Relaxed structures: Fm-3m TiN(100) on F-43m SiC(110)

3 cells of TiN(100) on 2 of SiC(110), with [011] along [1-10]; the film is strained by +2.8% and −3.1% in the plane and +0.2% along its normal. The learned potential PET-MAD placed the film on the substrate, for up to three pairs of terminations. DFT then relaxed up to 6 Å on each side of the interface, with the rest of the substrate held and the rest of the film rigid, and the same atoms of each slab alone.

The interface (24 C, 18 N, 24 Si and 18 Ti atoms), relaxed in r2SCAN+rVV10:
84
Lattice="3.0762 0 0 0 8.7007 0 0 0 43.2" pbc="T T F"
C 3.074 1.129 6.839
C 3.074 5.479 6.839
Si 1.534 1.952 7.077
Si 1.534 6.303 7.077
Si 3.075 0.003 8.308
C 1.536 3.291 8.346
Si 3.075 4.353 8.308
C 1.536 7.641 8.346
C 3.075 1.085 9.89
Si 1.537 2.173 9.917
C 3.075 5.435 9.89
Si 1.537 6.523 9.917
Si 3.075 0.003 11.431
C 1.536 3.267 11.435
Si 3.075 4.353 11.431
C 1.536 7.617 11.435
C 0 1.088 12.97
Si 1.538 2.175 12.97
C 0 5.438 12.97
Si 1.538 6.526 12.97
Si 0 0 14.508
C 1.538 3.263 14.508
Si 0 4.35 14.508
C 1.538 7.613 14.508
C 0 1.088 16.046
Si 1.538 2.175 16.046
C 0 5.438 16.046
Si 1.538 6.526 16.046
Si 0 0 17.584
C 1.538 3.263 17.584
Si 0 4.35 17.584
C 1.538 7.613 17.584
C 0.001 1.082 19.123
Si 1.539 2.181 19.113
C 0 5.444 19.135
Si 1.538 6.523 19.131
C 1.538 3.299 20.627
Si 0 8.659 20.645
Si 3.076 4.381 20.693
C 1.538 7.572 20.686
C 0 1.116 22.109
Si 1.538 2.153 22.091
Si 1.536 6.551 22.32
C 3.074 5.445 22.35
C 1.538 3.14 23.603
Si 0 0.106 23.651
Si 0 4.079 23.714
C 1.538 7.799 23.703
N 0 0.994 25.336
N 0 4.059 25.615
Ti 1.538 2.469 25.65
Ti 1.538 8.183 25.825
N 0 6.826 25.93
Ti 1.538 5.5 25.975
N 1.538 2.486 27.791
Ti 0 1.065 27.888
Ti 0 3.889 27.868
N 1.538 5.389 27.907
N 1.538 8.309 27.901
Ti 0 6.892 27.977
Ti 1.538 2.504 29.931
N 0 1.051 29.981
N 0 3.936 29.98
Ti 1.538 5.391 29.98
N 0 6.843 30.048
Ti 1.538 8.287 29.98
Ti 3.075 1.042 32.107
N 1.54 2.491 32.08
Ti 3.075 3.942 32.107
N 1.54 5.391 32.08
Ti 3.075 6.842 32.107
N 1.54 8.291 32.08
N 0.002 1.04 34.209
Ti 1.538 2.49 34.189
N 0.002 3.94 34.209
Ti 1.538 5.39 34.189
N 0.002 6.841 34.209
Ti 1.538 8.291 34.189
Ti 0.002 1.04 36.19
Ti 0.002 3.94 36.19
Ti 0.002 6.84 36.19
N 1.542 2.491 36.371
N 1.542 5.392 36.371
N 1.542 8.292 36.371

The strained slab of Fm-3m TiN(100) alone (18 N and 18 Ti atoms), relaxed in r2SCAN+rVV10:
36
Lattice="3.0762 0 0 0 8.7007 0 0 0 24" pbc="T T F"
N 0 1.044 6.685
N 0 3.944 6.685
N 0 6.845 6.685
Ti 1.538 2.494 6.857
Ti 1.538 5.395 6.857
Ti 1.538 8.295 6.857
N 1.538 2.494 8.824
N 1.538 5.395 8.824
N 1.538 8.295 8.824
Ti 0 1.044 8.885
Ti 0 3.944 8.885
Ti 0 6.845 8.885
Ti 1.539 2.494 10.929
Ti 1.539 5.395 10.929
Ti 1.539 8.295 10.929
N 0.001 1.044 10.979
N 0.001 3.945 10.979
N 0.001 6.845 10.979
N 1.54 2.494 13.044
N 1.54 5.394 13.044
N 1.54 8.294 13.044
Ti 3.076 1.045 13.072
Ti 3.076 3.945 13.072
Ti 3.076 6.845 13.072
N 0.002 1.044 15.174
Ti 1.538 2.494 15.154
N 0.002 3.944 15.174
Ti 1.538 5.394 15.154
N 0.002 6.844 15.174
Ti 1.538 8.294 15.154
Ti 0.002 1.043 17.155
Ti 0.002 3.943 17.155
Ti 0.002 6.844 17.155
N 1.542 2.495 17.336
N 1.542 5.395 17.336
N 1.542 8.295 17.336
